Relaxed point defects in MnCuAs (Pnma)

Each is one defect in a periodic cell, named by the atoms that it adds and removes. Nearby atoms may have rearranged, and its site needn't be the most stable one. Unless it was free, the lattice is the bulk crystal's, which may come from another functional.

One interstitial H atom (As16Cu16HMn16, net moment 1 μB), relaxed in r2SCAN with the lattice free:
49
Lattice="-6.5402 -0.0153 7.2165 -6.5673 -7.6754 -0.0107 13.2041 15.3069 14.5133" pbc="T T T"
As -1.534 -0.976 0.986
Mn -6.302 -6.713 1.269
Mn -3.019 -2.871 2.325
As -4.889 -4.781 2.689
Cu -5.802 -2.862 4.013
Cu 0.774 0.978 4.013
As -1.702 0.972 4.502
Mn -3.537 -0.958 4.863
Mn -0.289 2.909 5.934
As -4.954 -2.891 6.309
Cu -2.487 0.955 6.807
Cu 4.088 4.77 6.834
Cu -10.607 -4.806 7.615
Cu -4.026 -0.968 7.593
As -1.575 2.877 8.135
As 4.996 6.702 8.152
Mn -6.251 -2.898 8.516
Mn 0.262 0.953 8.524
Mn -3.003 0.953 9.556
Mn 3.577 4.779 9.583
As -4.848 -0.971 9.89
As 1.73 2.854 9.948
Cu -0.734 2.875 10.427
Cu -7.281 -0.975 10.478
Cu 0.826 4.78 11.266
Cu 7.382 8.615 11.287
As -1.661 4.78 11.75
As 4.908 8.639 11.732
Mn -3.522 2.863 12.102
Mn 2.949 6.706 12.095
Mn -0.215 6.696 13.188
Mn 6.331 10.516 13.192
As -5.007 0.995 13.532
H 3.728 6.853 13.542
As 1.61 4.741 13.565
Cu 4.068 8.583 14.022
Cu 10.666 12.417 14.082
Cu -3.993 2.843 14.868
Cu 2.518 6.682 14.867
As 5.025 10.496 15.381
Mn 0.296 4.762 15.76
Mn 3.611 8.582 16.805
As 1.752 6.68 17.181
Cu -0.714 6.691 17.683
Cu 5.843 10.532 17.686
As 4.927 12.456 18.997
Mn 3.094 10.517 19.364
Mn 6.409 14.346 20.468
As 1.674 8.595 20.801

One interstitial Zn atom (As24Cu24Mn24Zn), relaxed in r2SCAN with the lattice free:
73
Lattice="6.8388 0.3767 7.1843 13.5105 0.5752 0.0041 14.2011 12.4137 14.1738" pbc="T T T"
Mn 7.14 1.205 1.201
Mn 3.803 1.168 2.289
Mn 10.479 1.541 2.298
Cu 7.726 1.383 3.92
Cu 14.479 1.684 4.037
As 5.243 1.282 4.431
As 11.931 1.592 4.415
Mn 10.005 3.457 4.784
Mn 16.838 3.661 4.789
Mn 13.259 3.404 5.823
Mn 6.645 3.408 5.872
As 15.099 5.158 6.116
As 8.63 1.542 6.215
As 8.624 5.316 6.188
As 15.415 1.501 6.28
Cu 11.1 5.352 6.613
Cu 11.097 1.534 6.692
Cu 17.93 2.01 6.713
Cu 18.121 6.207 6.921
Cu 15.71 6.924 7.535
Cu 9.557 3.46 7.571
Cu 16.223 3.541 7.565
As 12.016 3.458 8.046
As 18.729 4.062 7.988
Mn 20.763 5.877 8.348
Mn 20.92 2.169 8.448
Mn 13.796 5.345 8.369
Mn 17.163 5.692 9.428
Mn 10.677 5.384 9.468
As 15.388 3.711 9.84
As 15.382 7.536 9.841
As 22.342 7.781 9.753
As 22.224 3.977 9.854
Cu 19.67 3.876 10.23
Cu 12.904 3.619 10.348
Cu 12.839 7.302 10.302
Cu 19.845 7.85 10.276
Cu 21.159 5.862 11.019
Cu 15.167 9.727 10.953
Cu 21.667 9.751 10.993
Cu 14.475 5.621 11.135
As 12.617 9.518 11.365
As 18.706 5.84 11.474
As 19.153 9.81 11.53
As 11.942 5.511 11.717
Mn 17.145 7.866 11.756
Mn 23.326 7.5 12.085
Mn 14.031 7.832 12.881
Mn 20.205 7.596 12.982
As 22.07 9.438 13.341
As 15.929 9.723 13.294
Zn 25.565 10.704 13.706
Cu 18.359 9.73 13.864
Cu 24.121 8.973 14.324
Cu 23.247 11.365 14.32
Cu 16.448 7.663 14.589
Cu 16.9 11.683 14.624
As 26.235 8.473 15.109
As 19.366 11.71 15.071
As 18.871 7.673 15.16
As 26.452 12.441 15.16
Mn 20.767 9.549 15.547
Mn 28.111 10.335 15.486
Mn 24.996 10.471 16.397
Mn 17.649 9.526 16.685
As 22.896 11.912 16.721
As 29.619 12.14 16.943
Cu 20.384 11.804 17.302
Cu 27.176 12.101 17.453
Mn 24.159 12.02 18.974
Mn 31.133 12.334 18.955
Mn 21.059 12.076 20.088
Mn 27.58 12.062 20.106

One interstitial Na atom (As24Cu24Mn24Na, net moment 0.3 μB), relaxed in r2SCAN with the lattice free:
73
Lattice="-6.6178 -0.0662 7.181 13.296 -0.0128 0.1163 13.2459 11.7812 -14.2457" pbc="T T T"
As 21.495 10.775 -11.585
As 14.884 10.777 -11.211
Cu 19.073 10.771 -10.985
Cu 12.427 10.775 -10.858
Cu 20.559 8.783 -10.233
Cu 13.916 8.744 -10.118
As 11.434 8.68 -9.766
As 18.15 8.798 -9.677
Mn 8.941 10.764 -9.393
Mn 16.445 10.756 -9.245
Cu 11.237 10.754 -8.592
Mn 19.517 10.742 -8.203
Mn 13.637 10.747 -8.149
As 8.059 8.692 -8.01
As 14.945 8.675 -7.845
Cu 10.585 8.652 -7.449
Cu 17.407 8.773 -7.329
Cu 9.111 6.819 -6.63
Cu 15.915 10.73 -6.594
Cu 15.816 6.784 -6.547
Na 8.964 10.735 -6.547
As 11.7 10.729 -6.182
As 11.608 6.825 -6.141
As 18.265 6.794 -6.066
As 18.31 10.721 -5.937
Mn 6.892 4.905 -5.803
Mn 13.486 4.898 -5.764
Mn 13.462 8.728 -5.75
Mn 6.756 8.703 -5.729
Mn 10.157 4.891 -4.733
Mn 16.825 4.884 -4.668
Mn 10.204 8.736 -4.659
Mn 16.753 8.751 -4.613
As 8.322 6.84 -4.339
As 14.919 6.794 -4.295
Cu 5.875 6.746 -3.909
Cu 12.439 6.793 -3.85
Cu 7.425 4.876 -3.053
Cu 14.001 4.87 -2.994
As 4.882 4.874 -2.603
As 11.519 4.868 -2.556
Mn 2.949 2.988 -2.264
Mn 9.661 2.947 -2.19
Mn 2.952 6.757 -2.227
Mn 9.664 6.784 -2.152
Mn 6.302 2.965 -1.19
Mn 6.305 6.753 -1.152
Mn 12.948 2.963 -1.126
Mn 12.951 6.741 -1.089
As 1.435 1.094 -0.904
As 1.564 4.859 -0.805
As 8.321 1.096 -0.739
As 8.216 4.853 -0.749
Cu 3.96 1.118 -0.342
Cu 10.708 4.846 -0.266
Cu 4.049 4.852 -0.303
Cu 10.783 0.983 -0.226
Cu 2.49 2.937 0.513
Cu 9.195 2.958 0.597
As 4.986 2.917 1.002
As 11.644 2.934 1.077
Mn 0.132 1.039 1.376
Mn 6.838 1.003 1.354
Mn 3.579 0.979 2.445
Mn 10.128 0.952 2.491
As 1.701 2.871 2.803
As 8.298 2.906 2.848
Cu -0.746 2.962 3.234
Cu 5.818 2.902 3.292
Cu 7.317 0.96 4.053
Cu 0.674 1.007 4.168
As -1.808 1.069 4.521
As 4.907 0.937 4.608

One interstitial F atom (As24Cu24FMn24), relaxed in r2SCAN with the lattice free:
73
Lattice="-6.6531 0.1249 7.1859 13.3447 -0.2797 0.0146 13.0575 11.3199 -14.3456" pbc="T T T"
As 14.412 10.602 -11.795
As 21.497 10.171 -11.645
Cu 12.016 10.468 -11.197
Cu 19.112 10.058 -11.09
F 16.46 9.32 -10.757
Cu 13.795 8.57 -10.417
Cu 20.89 8.161 -10.312
As 11.409 8.457 -9.864
As 18.494 8.021 -9.711
Mn 9.5 10.401 -9.46
Mn 15.687 10.625 -9.513
Mn 19.525 10.139 -8.424
Mn 12.757 10.364 -8.418
As 14.789 8.396 -8.129
As 8.223 8.487 -7.975
Cu 17.253 8.303 -7.609
Cu 10.677 8.447 -7.537
Cu 15.81 6.413 -6.774
Cu 15.575 10.305 -6.785
Cu 9.166 6.532 -6.715
Cu 9.001 10.448 -6.713
As 11.706 6.417 -6.321
As 18.299 6.393 -6.27
As 18.03 10.264 -6.348
As 11.466 10.355 -6.194
Mn 13.569 4.488 -5.895
Mn 6.876 4.755 -5.881
Mn 13.495 8.391 -5.907
Mn 6.729 8.611 -5.899
Mn 16.753 8.352 -4.862
Mn 16.895 4.472 -4.845
Mn 10.188 4.609 -4.839
Mn 10.564 8.123 -4.807
As 15.031 6.361 -4.484
As 8.277 6.717 -4.444
Cu 12.612 6.342 -4.018
Cu 5.77 6.664 -3.993
Cu 7.394 4.772 -3.187
Cu 14.065 4.427 -3.143
As 11.585 4.502 -2.693
As 4.874 4.748 -2.676
Mn 9.662 2.696 -2.323
Mn 2.955 2.835 -2.317
Mn 9.687 6.554 -2.289
Mn 2.995 6.662 -2.288
Mn 12.974 2.55 -1.282
Mn 6.282 2.82 -1.268
Mn 6.371 6.632 -1.306
Mn 13.132 6.387 -1.177
As 1.55 0.913 -0.892
As 1.56 4.745 -0.869
As 8.234 4.656 -0.899
As 8.143 0.89 -0.842
Cu 10.683 0.774 -0.448
Cu 4.04 0.892 -0.388
Cu 10.741 4.625 -0.424
Cu 4.008 4.684 -0.4
Cu 9.188 2.748 0.423
Cu 2.456 2.805 0.447
As 11.637 2.685 0.892
As 4.963 2.775 0.923
Mn 0.064 1.043 1.2
Mn 6.826 0.801 1.329
Mn 10.201 0.77 2.311
Mn 3.51 0.875 2.313
As 8.323 2.685 2.699
As 1.612 2.93 2.716
Cu 5.804 2.661 3.211
Cu -0.868 3.005 3.166
Cu 7.427 0.768 4.017
Cu 0.585 1.091 4.041
As 4.92 0.716 4.468
As -1.834 1.072 4.508

One interstitial B atom (As24BCu24Mn24, net moment 0.6 μB), relaxed in r2SCAN with the lattice free:
73
Lattice="6.5924 -0.039 7.1746 13.339 -0.0141 -0.1142 13.1909 11.4594 14.3961" pbc="T T T"
Mn 13.583 0.945 1.158
Mn 10.318 0.984 2.247
Mn 3.592 0.964 2.307
Cu 14.091 0.957 3.914
Cu 7.48 1.059 4.044
As 11.611 0.981 4.427
As 4.926 0.941 4.498
Mn 16.424 2.864 4.754
Mn 9.686 2.868 4.871
Mn 6.376 2.868 5.907
Mn 13.033 2.86 5.855
As 14.925 0.95 6.196
As 14.928 4.763 6.212
As 8.244 0.94 6.312
As 8.248 4.785 6.328
Cu 17.411 0.907 6.672
Cu 10.711 1.003 6.71
Cu 10.715 4.717 6.727
Cu 17.416 4.796 6.688
Cu 15.892 2.85 7.504
Cu 9.162 2.857 7.589
As 18.35 2.845 7.971
As 11.684 2.853 8.059
Mn 20.179 4.777 8.348
Mn 13.609 1.011 8.378
Mn 13.612 4.688 8.394
Mn 16.916 4.733 9.437
Mn 10.188 4.771 9.498
As 15.029 2.84 9.806
As 21.653 2.834 9.772
As 21.529 6.663 9.817
As 15.056 6.538 9.878
Cu 12.619 6.363 10.189
Cu 19.171 2.834 10.265
Cu 12.491 2.842 10.36
Cu 19.067 6.695 10.352
As 12.188 8.611 10.863
Cu 20.686 4.74 11.105
Cu 14.638 8.599 11.114
Cu 14.076 4.651 11.234
Cu 20.567 8.598 11.219
As 18.207 4.715 11.618
As 11.523 4.776 11.688
As 18.124 8.597 11.736
B 23.95 8.591 11.978
Mn 16.323 6.623 12.12
Mn 22.729 6.764 12.09
Mn 12.3 7.052 12.914
Mn 12.296 10.153 12.926
Mn 19.558 6.607 13.093
As 14.789 8.591 13.503
As 21.275 8.585 13.594
Cu 23.756 8.582 14.011
Cu 17.296 8.587 14.144
Cu 22.371 6.6 14.774
Cu 15.688 6.687 14.822
Cu 15.687 10.484 14.835
Cu 22.37 10.559 14.791
As 18.167 6.547 15.205
As 24.873 6.672 15.208
As 24.873 10.478 15.224
As 18.166 10.62 15.218
Mn 26.748 8.571 15.549
Mn 19.889 8.584 15.692
Mn 23.442 8.569 16.687
As 28.123 10.503 17.007
Mn 16.448 8.577 17.128
As 21.644 10.636 17.069
Cu 19.205 10.827 17.379
Cu 25.661 10.471 17.541
Mn 29.321 10.38 19.279
Mn 22.914 10.531 19.31
Mn 26.153 10.534 20.283
